Relaxed structures: Co3Sr on amorphous ZrO2

The learned potential PET-MAD made the oxide and the electrode by melting and quenching. DFT then relaxed the atoms toward forces of 0.1 eV/Å.

A periodic stack of oxide and electrode (Co41O84Sr13Zr42), relaxed in r2SCAN:
180
Lattice="10.5 0 0 0 10.5 0 0 0 24.6159" pbc="T T T"
Zr 4.147 10.416 0.297
Zr 8.062 1.805 0.494
O 0.343 5.33 0.468
Zr 3.71 3.363 0.575
O 7.532 10.262 0.738
O 6.074 6.546 0.778
O 1.839 2.62 1.116
Zr 9.888 6.868 1.117
O 7.184 3.627 1.241
O 5.118 8.866 1.223
O 2.275 10.192 1.304
O 9.758 2.837 1.425
O 4.7 1.445 1.643
O 2.757 7.312 1.645
O 10.268 0.25 1.741
O 4.018 4.742 2.021
O 8.223 8.043 2.109
Zr 4.609 6.991 2.183
O 8.887 5.592 2.507
Zr 8.498 9.965 2.528
O 7.737 1.553 2.631
Zr 0.809 1.867 2.717
O 0.259 7.754 2.79
Zr 2.046 8.744 2.79
Zr 8.426 3.683 2.952
Zr 5.653 1.132 3.401
O 2.51 2.77 3.689
O 3.977 8.442 3.664
O 6.754 9.946 3.764
O 10.11 2.888 4.011
O 5.75 3.035 4.036
O 5.24 6.029 3.958
Zr 3.912 4.242 4.07
Zr 9.068 7.176 4.087
O 1.279 0.435 4.158
O 9.216 9.433 4.445
O 4.195 0.513 4.698
O 8.027 4.106 4.894
O 10.2 5.656 4.853
O 1.821 8.474 4.878
O 2.687 5.387 5.048
O 7.552 7.473 5.412
Zr 2.523 1.724 5.475
Zr 3.651 9.189 5.633
Zr 7.444 9.7 5.705
Zr 1.188 6.648 5.828
Zr 5.614 6.812 5.75
Zr 0.259 9.615 5.832
Zr 9.982 3.878 5.922
O 6.955 1.162 6.016
O 4.007 3.052 5.96
Zr 6.594 3.155 6.022
O 5.635 8.949 6.285
O 1.019 2.613 6.527
O 3.752 7.289 6.598
O 5.818 5.098 6.695
O 2.37 10.472 6.672
O 9.062 9.836 7.05
O 0.624 5.28 7.233
O 8.536 3.396 7.304
Sr 3.26 4.741 7.571
Sr 8.015 1.09 8.642
Sr 9.78 7.97 8.736
Sr 6.769 4.748 8.941
Sr 2.433 0.693 9.126
Sr 10.485 3.967 9.195
Sr 4.465 8.012 9.786
Co 4.132 5.181 10.844
Co 6.238 10.174 11.044
Co 8.774 6.08 11.122
Co 7.586 8.317 11.118
Co 0.208 0.065 11.182
Co 9.472 2.031 11.241
Co 3.853 2.834 11.207
Co 7.934 3.656 11.198
Co 1.645 8.628 11.208
Co 6.278 1.923 11.293
Co 0.566 6.419 11.277
Co 1.99 4.446 11.394
Co 1.428 2.171 11.56
Co 6.513 6.357 11.556
Co 4.072 0.318 11.697
Co 9.81 8.468 11.67
Co 8.377 0.115 11.907
Co 5.768 4.16 11.988
Co 2.727 6.58 12.16
Co 10.03 4.176 12.301
Co 5.729 8.668 12.822
Co 1.864 10.439 12.837
Co 3.439 8.625 13.045
Co 7.856 4.945 13.089
Co 4.826 6.469 13.096
Co 3.633 4.302 13.219
Co 3.029 1.905 13.3
Co 7.821 2.455 13.261
Co 9.419 6.804 13.314
Co 10.319 1.724 13.364
Co 5.268 2.383 13.443
Co 6.472 0.355 13.451
Co 0.933 5.695 13.479
Co 1.145 8.079 13.454
Co 7.964 8.863 13.523
Co 1.413 3.503 13.613
Co 10.155 9.854 13.579
Co 6.965 6.8 13.988
Co 4.252 0.1 14.059
Co 5.878 4.613 14.266
Co 8.515 0.587 14.559
Sr 2.978 6.228 15.446
Sr 9.372 4.116 15.466
Sr 1.627 1.173 16
Sr 9.624 8.07 16.104
Sr 5.695 8.767 16.208
Sr 5.928 2.02 16.369
O 0.421 3.387 17.322
O 1.981 6.224 17.634
O 7.705 8.405 17.709
O 9.587 6.251 17.904
O 5.785 0.138 17.964
O 3.719 8.764 17.971
O 7.921 2.002 18.23
O 5.489 3.577 18.171
O 0.988 0.611 18.319
Zr 0.515 4.981 18.491
Zr 7.754 10.24 18.639
Zr 9.955 1.948 18.656
O 3.523 1.887 18.895
Zr 3.085 7.209 19.006
Zr 4.179 10.435 19.24
Zr 7.074 3.494 19.336
O 4.543 5.899 19.345
Zr 8.316 7.157 19.269
Zr 3.855 3.737 19.466
O 9.537 3.896 19.655
O 7.347 5.415 19.788
O 9.209 8.9 19.823
O 2.009 4.895 19.917
Zr 0.444 9.944 19.867
O 1.516 8.063 20.006
O 6.624 7.835 20.275
O 7.322 0.151 20.587
O 10.086 1.241 20.639
O 5.466 3.856 20.733
O 4.144 8.733 20.675
O 2.328 10.459 20.711
O 7.71 2.713 21.233
Zr 5.696 6.234 21.151
O 9.265 6.49 21.189
O 4.824 0.921 21.326
O 3.193 3.241 21.486
Zr 5.957 9.403 21.572
Zr 8.896 4.48 21.659
O 3.575 6.517 21.746
Zr 2.414 8.426 21.879
Zr 8.614 0.833 22.023
Zr 2.767 1.357 22.084
Zr 2.116 5.124 22.083
O 0.302 9.542 22.158
O 0.311 4.179 22.285
Zr 5.62 2.598 22.377
O 7.023 5.136 22.367
O 1.137 6.952 22.524
Zr 9.637 7.912 22.605
O 5.934 7.545 22.75
O 8.04 9.291 22.684
O 7.045 1.592 23.353
O 1.307 1.657 23.357
O 2.691 9.852 23.391
O 5.497 9.858 23.537
O 4.075 1.734 23.727
O 8.771 3.812 23.739
O 9.525 1.024 23.874
O 5.313 3.971 23.926
O 2.482 4.292 23.886
O 8.427 6.872 24.144
Zr 0.4 3.516 24.334
Zr 7.064 5.058 24.407
Zr 0.732 10.376 24.38
Zr 6.735 8.436 24.509
O 10.452 8.503 24.53

A periodic stack of oxide and electrode (Co41O84Sr13Zr42), relaxed in r2SCAN:
180
Lattice="10.5 0 0 0 10.5 0 0 0 24.7049" pbc="T T T"
O 8.951 4.638 0.07
O 3.964 3.308 0.185
Zr 1.574 5.822 0.213
Zr 8.259 9.525 0.177
Zr 7.878 2.775 0.3
O 4.629 10.452 0.301
O 0.761 0.876 0.483
Zr 3.95 8.577 0.474
Zr 2.078 2.47 0.667
O 8.586 0.922 0.928
O 6.059 1.926 0.915
O 6.637 4.544 1.14
O 4.794 6.769 1.157
O 2.3 7.489 1.385
O 6.607 9.169 1.353
O 7.866 6.911 1.525
O 1.747 4.335 1.585
O 0.006 6.4 1.622
Zr 5.017 3.631 1.91
Zr 8.883 5.216 2.04
O 9.345 9.252 2.042
O 3.581 1.619 2.068
O 8.759 3.055 2.233
Zr 5.391 0.385 2.283
Zr 10.085 0.821 2.296
O 4.067 9.176 2.601
Zr 0.535 8.022 2.727
O 1.148 2.159 2.799
O 1.134 9.976 2.963
O 3.795 4.922 3.094
Zr 7.565 8.337 3.107
Zr 3.979 7.045 3.165
O 5.711 2.475 3.426
O 6.001 6.998 3.412
O 6.893 10.206 3.625
Zr 2.626 0.701 3.736
Zr 1.843 4.065 3.71
O 10.262 4.472 3.735
O 7.633 4.933 3.964
O 1.944 7.235 4.029
O 9.445 7.714 4.111
O 9.353 1.218 4.213
Zr 8.785 3.262 4.353
O 3.01 2.632 4.58
O 4.677 0.415 4.843
Zr 6.356 6.058 5.219
O 4.294 6.773 5.304
O 7.091 8.178 5.306
Zr 4.995 2.579 5.387
O 1.903 4.908 5.596
Zr 6.619 10.28 5.714
O 1.469 0.654 5.784
O 6.894 1.792 6.008
Zr 2.225 6.861 6.028
O 5.69 4.341 6.059
Zr 10.066 0.968 6.172
O 9.646 2.933 6.201
Zr 8.987 7.754 6.212
O 8.699 9.928 6.458
Zr 3.384 10.369 6.475
O 7.928 6.096 6.66
O 0.351 7.308 6.834
O 3.954 1.881 7.029
O 2.874 8.515 7.1
O 5.484 9.848 7.304
Sr 1.981 3.327 7.456
Sr 7.415 3.634 7.814
Sr 4.888 7.66 8.521
Sr 1.183 9.113 8.916
Sr 9.721 6.143 9.28
Sr 8.002 10.199 9.289
Sr 4.335 1.058 9.35
Co 0.199 1.87 10.115
Co 4.182 4.658 10.249
Co 2.434 6.433 10.491
Co 6.026 3.164 10.701
Co 1.828 3.626 10.692
Co 6.476 5.444 10.696
Co 8.173 2.28 11.017
Co 7.159 7.553 10.957
Co 9.951 3.809 11.194
Co 3.211 8.71 11.348
Co 1.927 1.26 11.616
Co 0.846 7.854 11.64
Co 9.141 8.535 11.56
Co 5.627 9.176 11.582
Co 6.18 1.084 11.733
Co 4.659 6.842 11.65
Co 3.817 2.721 11.872
Co 0.269 10.173 11.942
Co 0.739 5.603 12.118
Co 8.861 6.217 12.232
Co 7.688 4.218 12.32
Co 3.061 5.028 12.263
Co 4.081 0.251 12.48
Co 10.046 1.872 12.509
Co 8.445 0.08 12.597
Co 5.373 4.374 12.66
Co 1.417 3.318 13.036
Co 6.479 6.44 13.178
Co 2.561 7.227 13.201
Co 7.364 8.549 13.185
Co 2.197 9.661 13.3
Co 7.539 2.136 13.426
Co 9.773 4.218 13.533
Co 4.624 8.505 13.682
Co 6.338 0.007 13.839
Co 2.615 1.519 13.924
Co 5.083 2.021 13.875
Co 3.569 3.796 14.172
Co 4.318 6.052 14.153
Co 1.824 5.283 14.299
Sr 10.119 7.774 14.449
Co 4.166 0.064 14.91
Sr 6.574 4.295 15.618
Sr 9.09 1.429 15.914
Sr 6.485 8.666 16.398
Sr 2.69 2.95 16.841
Sr 2.872 7.159 16.794
O 7.717 2.954 17.549
O 5.061 3.54 17.529
O 7.525 0.289 17.637
Zr 5.949 1.662 18.066
O 2.753 5.032 18.243
O 5.043 6.883 18.187
O 7.702 8.229 18.49
O 0.287 3.194 18.634
O 1.029 7.215 18.578
Zr 4.767 5.03 18.867
O 0.085 10.372 18.871
O 9.462 5.424 18.979
O 5.108 0.021 19.189
Zr 8.619 3.564 19.184
Zr 8.564 9.996 19.2
Zr 1.038 5.259 19.305
O 6.88 4.992 19.616
Zr 5.06 8.545 19.639
Zr 8.066 6.745 19.846
Zr 1.143 8.844 19.784
O 9.014 1.639 19.901
O 5.818 2.489 19.982
O 3.124 8.241 19.977
Zr 0.744 1.738 20.122
O 2.235 0.299 20.301
O 2.572 2.854 20.316
O 9.541 8.318 20.403
Zr 4.047 1.372 20.564
O 4.428 5.111 20.872
O 6.558 7.596 20.875
O 7.595 10.251 20.917
O 1.94 5.938 20.997
O 0.49 3.802 21.245
O 8.202 3.527 21.345
Zr 6.103 4.05 21.652
O 8.945 6.047 21.667
O 1.147 8.572 21.814
O 10.479 0.83 21.884
Zr 8.324 1.456 21.966
Zr 2.579 4.232 22.023
Zr 3.127 7.6 22.088
O 4.922 0.343 22.153
O 4.304 2.968 22.191
Zr 6.215 9.12 22.244
Zr 9.754 7.75 22.479
Zr 9.753 4.424 22.781
O 6.664 2.53 23.104
O 6.388 5.297 23.137
Zr 1.199 10.458 23.344
O 7.437 0.099 23.391
O 2.982 5.96 23.387
O 9.257 2.506 23.492
O 0.178 6.288 23.496
O 7.816 7.902 23.534
O 2.657 1.387 23.6
O 5.082 7.896 23.554
O 2.635 8.959 23.668
Zr 4.851 1.631 23.809
O 1.335 3.922 23.762
O 10.101 9.227 23.922
Zr 6.458 6.511 24.668

A periodic stack of oxide and electrode (Co41O84Sr13Zr42), relaxed in r2SCAN:
180
Lattice="10.5 0 0 0 10.5 0 0 0 24.2181" pbc="T T T"
Zr 7.211 5.42 0.537
Zr 3.799 7.001 0.509
Zr 8.781 8.88 0.457
O 8.966 1.689 0.647
O 2.865 0.246 0.654
O 4.901 8.719 0.711
O 1.243 2.391 0.809
Zr 9.863 3.716 0.759
Zr 6.867 2.094 1.008
O 2.07 7.974 1.066
O 0.223 10.155 1.232
O 7.405 7.445 1.321
O 5.312 6.03 1.393
O 0.968 4.755 1.551
O 9.942 7.594 1.613
O 5.674 0.519 1.719
O 6.34 3.938 1.818
O 3.434 3.597 1.862
O 8.764 5.232 2.029
Zr 2.137 9.68 2.158
Zr 1.058 6.541 2.335
O 8.24 9.717 2.286
Zr 6.175 9.147 2.356
Zr 9.588 0.844 2.557
O 3.235 6.465 2.691
Zr 1.762 2.935 2.833
O 10.016 2.918 2.842
Zr 4.69 4.794 2.88
O 7.649 1.721 3.059
Zr 8.455 7.054 3.148
O 1.228 0.826 3.378
Zr 7.953 3.771 3.378
O 3.884 9.441 3.355
O 6.432 7.694 3.827
O 10.336 6.38 3.895
O 1.542 8.324 3.882
O 3.407 2.247 4.13
O 1.765 4.49 4.104
O 5.879 3.692 4.168
O 6.249 10.24 4.343
O 7.873 5.546 4.487
O 9.465 0.589 4.644
Zr 3.53 7.448 4.61
Zr 4.295 0.598 4.722
O 4.389 5.593 4.855
O 8.806 8.216 4.904
Zr 7.547 1.137 5.149
Zr 0.225 7.668 5.439
Zr 0.849 0.691 5.505
O 8.155 3.099 5.498
Zr 6.81 8.474 5.757
O 2.787 0.169 5.925
Zr 4.883 3.786 5.935
O 5.523 1.749 6.012
Zr 1.357 4.587 5.976
O 2.126 6.827 5.994
O 4.715 8.424 5.95
O 0.822 2.564 6.225
Zr 8.148 5.156 6.408
O 10.17 5.742 6.449
O 0.43 9.442 6.523
O 7.559 10.215 6.663
O 3.056 4.173 6.974
O 7.505 7.019 7.054
O 6.244 4.442 7.195
Sr 2.9 9.076 7.76
Sr 6.91 2.027 8.333
Sr 9.07 9.156 8.46
Sr 1.431 2.585 8.777
Sr 3.615 5.595 8.989
Sr 7.268 5.618 9.617
Co 4.534 1.899 10.238
Co 5.61 8.194 10.449
Co 4.057 10.044 10.37
Co 1.098 7.221 10.542
Co 6.253 0.147 10.636
Co 1.709 9.558 10.586
Co 0.167 0.904 10.729
Co 8.45 0.619 11.046
Co 9.287 2.984 11.058
Co 5.133 3.87 11.2
Co 0.468 4.857 11.177
Co 9.427 6.922 11.234
Co 2.562 1.153 11.258
Co 2.86 3.69 11.291
Co 3.359 7.992 11.328
Co 10.042 9.172 11.3
Co 7.692 8.882 11.428
Co 6.931 2.437 11.476
Co 4.874 6.273 11.734
Co 2.47 5.94 11.98
Co 0.929 2.626 12.142
Co 8.533 5.039 12.278
Co 4.745 0.869 12.36
Co 6.969 6.964 12.512
Co 5.391 9.102 12.537
Co 1.185 8.27 12.734
Co 0.948 0.269 12.949
Co 3.057 9.778 12.855
Co 9.423 1.646 13.012
Co 7.038 0.562 13.057
Co 6.303 4.793 13.05
Co 0.343 6.151 13.248
Co 3.093 2.292 13.327
Co 4.04 4.446 13.306
Co 9.241 9.927 13.287
Co 9.088 7.663 13.386
Co 9.972 3.884 13.514
Co 5.496 2.578 13.553
Co 1.771 4.352 13.604
Co 7.756 3.076 13.671
Co 7.193 8.877 13.976
Sr 4.039 7.119 14.596
Sr 8.241 5.775 15.385
Sr 4.405 0.159 15.477
Sr 0.955 2.122 15.633
Sr 0.525 8.743 15.748
Sr 8.038 0.867 15.9
Sr 5.147 3.69 16.239
O 10.252 0.291 16.957
O 3.084 2.174 17.296
O 4.17 8.922 17.29
O 0.628 3.792 17.543
O 3.742 5.443 17.621
O 7.982 5.131 17.733
O 1.592 7.399 17.684
O 5.823 7.117 18.031
Zr 2.523 3.921 18.2
O 7.441 10.482 18.258
O 8.519 2.287 18.438
Zr 3.546 7.372 18.397
Zr 9.495 4.125 18.616
Zr 5.966 9.124 18.61
Zr 9.608 0.498 18.8
O 5.761 3.676 18.797
Zr 2.791 0.755 18.867
O 4.961 0.501 19.035
Zr 6.551 1.786 19.125
Zr 6.478 5.54 19.061
O 10.179 5.876 19.442
Zr 0.631 7.612 19.438
O 9.72 9.03 19.377
O 2.123 9.389 19.487
O 0.795 1.275 19.61
O 4.599 8.37 20
O 2.388 4.359 20.107
O 7.121 8.261 20.275
O 2.387 7.068 20.389
O 9.934 3.571 20.522
O 8.492 0.437 20.749
O 7.72 5.15 20.699
O 5.123 5.856 20.709
Zr 1.339 2.763 21.031
O 6.852 2.418 21.083
Zr 3 9.02 21.333
Zr 8.799 8.965 21.344
O 10.133 7.416 21.5
Zr 9.765 5.381 21.63
Zr 3.048 5.533 21.747
Zr 5.834 7.71 21.836
Zr 6.139 4.187 21.88
O 4.176 3.848 22.159
O 1.12 4.758 22.181
O 4.85 9.617 22.257
Zr 8.272 1.539 22.457
O 1.649 9.785 22.498
O 10.233 2.151 22.646
O 3.778 7.368 22.596
O 2.28 1.952 22.651
O 7.589 8.282 22.855
O 6.196 5.976 23.045
O 9.463 10.11 23.033
O 7.196 3.397 23.482
O 6.89 0.62 23.604
O 9.097 5.148 23.576
Zr 0.826 0.683 23.663
O 3.055 5.287 23.885
Zr 4.826 0.135 24.029
Zr 3.14 3.214 24.021
O 4.826 2.204 24.176
